Relaxed structures: Ia-3 La2O3(110) on F-43m CdTe(110)

2 cells of La2O3(110) on 6 of CdTe(110), with [001] along [1-1-1]; the film is strained by −0.3% and −0.3% in the plane and +0.4% along its normal. The learned potential PET-MAD placed the film on the substrate, for up to three pairs of terminations. DFT then relaxed up to 6 Å on each side of the interface, with the rest of the substrate held and the rest of the film rigid, and the same atoms of each slab alone.

The strained slab of Ia-3 La2O3(110) alone (80 La and 120 O atoms), relaxed in r2SCAN+rVV10:
200
Lattice="9.2304 6.5269 0 -9.2304 13.0538 0 0 0 32" pbc="T T F"
La 3.745 6.586 6.838
La -5.485 9.849 6.838
O 0.8 2.607 6.935
O -0.831 6.145 6.873
O 0.8 12.397 6.935
O -0.831 15.935 6.873
O 3.827 4.261 7.006
La -3.074 7.023 7.038
O 3.827 14.051 7.006
La -3.074 16.814 7.038
O 3.371 8.884 7.147
La 1.517 10.267 7.063
O -5.859 12.147 7.147
La -7.713 13.531 7.063
La -1.178 3.857 7.239
O 5.887 6.267 7.218
O -3.344 9.53 7.218
La -1.178 13.648 7.239
O -3.383 4.803 7.335
O -3.383 14.593 7.335
La 2.273 3.709 8.618
O 0.166 9.263 8.583
La 2.273 13.499 8.618
O 0.167 19.053 8.583
O 2.475 6.219 8.71
O 2.475 16.009 8.71
La 0.101 6.839 8.909
O 6.917 9.017 8.871
La 4.732 10.022 8.865
O -2.313 12.28 8.871
La -4.498 13.286 8.865
La 0.101 16.63 8.909
O 2.514 11.103 8.958
O -6.716 14.367 8.958
O -0.016 4.445 9.2
La 7.141 6.673 9.185
O -2.253 7.44 9.183
La -2.09 9.937 9.185
O -0.016 14.235 9.2
O -2.252 17.231 9.183
O 3.357 4.105 10.783
La 1.393 9.888 10.75
O 5.857 11.143 10.81
La -7.837 13.152 10.75
O 3.357 13.896 10.783
O -3.373 14.406 10.81
O 3.678 8.979 10.897
O -5.552 12.243 10.897
La -1.334 3.383 10.961
O 5.645 6.229 11.033
La 3.286 6.611 10.959
O -3.586 9.493 11.033
La -5.945 9.875 10.959
La -1.334 13.173 10.961
O 0.977 7.574 11.099
O 8.436 7.559 11.121
O -0.795 10.822 11.121
O 0.977 17.364 11.099
La -3.52 6.982 11.178
La -3.52 16.772 11.178
O 0.096 4.291 12.661
La 4.574 10.242 12.73
O 2.168 10.918 12.746
La -4.657 13.506 12.73
O 0.096 14.081 12.661
O -7.062 14.182 12.746
O -1.928 7.662 12.877
O -1.928 17.452 12.877
La 2.397 3.548 12.959
La 7.015 6.814 12.961
O 6.723 9.23 13.047
La -2.215 10.077 12.961
O -2.507 12.494 13.047
La 2.397 13.338 12.959
O 2.626 5.963 13.173
La 0.219 6.643 13.193
O 2.626 15.754 13.173
La 0.219 16.433 13.193
O 4.695 12.595 13.261
O -4.535 15.858 13.261
La -0.937 3.374 14.74
La -0.937 13.164 14.74
O 5.609 6.076 14.814
O -3.621 9.34 14.814
O 3.817 9.338 14.832
O -5.413 12.601 14.832
O 8.375 7.402 14.898
O -0.856 10.666 14.898
La -3.117 6.994 14.971
O 1.102 7.893 15.046
La 1.512 10.262 14.972
La -7.719 13.525 14.972
La -3.117 16.784 14.971
O 1.102 17.684 15.046
O 1.408 2.961 15.115
O -1.076 5.734 15.125
O 1.407 12.752 15.115
O -1.075 15.524 15.125
La 3.426 6.984 15.204
La -5.804 10.247 15.204
O 4.767 12.491 16.682
O -4.463 15.755 16.682
La 6.897 6.99 16.75
O 7.062 9.488 16.768
La -2.334 10.254 16.75
O -2.168 12.751 16.768
O 2.267 5.734 16.899
O 2.267 15.525 16.899
La 0.086 6.812 16.983
La 4.704 10.074 16.983
La -4.526 13.338 16.983
La 0.086 16.603 16.983
O -2.094 7.891 17.068
O -2.094 17.682 17.068
La 2.515 3.37 17.215
O 2.349 10.661 17.195
La 2.515 13.16 17.215
O -6.881 13.925 17.195
O 4.642 7.657 17.283
O -4.588 10.921 17.283
La -3.249 6.638 18.761
O 1.25 7.89 18.836
La -3.249 16.428 18.761
O 1.25 17.68 18.836
O -0.925 5.727 18.92
O 8.007 7.397 18.851
O -1.223 10.66 18.851
O -0.925 15.517 18.92
La -1.333 3.362 18.993
La 3.291 6.632 18.993
La -5.939 9.896 18.993
La -1.333 13.152 18.993
O 1.037 2.957 19.07
O 3.799 4.283 19.148
O 5.587 10.814 19.137
O 1.037 12.747 19.07
O -3.643 14.077 19.137
O 3.799 14.073 19.148
La 1.119 10.252 19.226
La -8.111 13.515 19.226
O 4.702 7.577 20.686
O -4.529 10.84 20.686
La -0.051 6.989 20.765
O -2.45 7.66 20.765
La -0.051 16.779 20.765
O -2.45 17.451 20.765
O 2.691 10.919 20.932
O -6.54 14.182 20.932
La 2.376 3.546 20.978
La 7.02 6.808 20.978
La -2.21 10.072 20.978
La 2.376 13.336 20.978
O 2.084 5.959 21.055
O 2.084 15.749 21.055
O 7.235 9.226 21.218
La 4.832 9.892 21.189
O -1.995 12.489 21.218
La -4.398 13.155 21.189
O 0.091 9.344 21.284
O 0.091 19.134 21.284
O -0.843 6.032 22.84
La 3.633 6.616 22.765
La -5.597 9.879 22.765
O -0.843 15.822 22.84
O 0.998 2.829 22.884
O 3.722 4.159 22.883
O 0.998 12.619 22.884
O 3.722 13.95 22.883
La -3.163 6.954 22.979
La -3.163 16.744 22.979
O 6.029 6.181 23.116
O -3.201 9.444 23.116
La 1.479 10.275 23.076
La -7.752 13.538 23.076
O 3.562 9.011 23.2
O 5.674 11.087 23.163
O -5.668 12.274 23.2
O -3.556 14.351 23.163
La -1.227 3.624 23.369
La -1.227 13.415 23.369
O -0.03 9.255 24.546
O -0.03 19.046 24.546
O 2.32 6.236 24.614
O 2.32 16.026 24.614
La 2.198 3.787 24.702
La 2.198 13.577 24.702
La 0.028 6.748 24.865
O 6.648 8.798 24.872
La 4.646 10.041 24.89
O -2.583 12.061 24.872
La -4.584 13.305 24.89
La 0.028 16.538 24.865
O 2.808 11.315 24.951
O -6.422 14.578 24.951
La 7.103 6.496 25.097
O -2.3 7.442 25.082
La -2.127 9.76 25.097
O -2.3 17.233 25.082
O 0.049 4.447 25.15
O 0.049 14.237 25.15
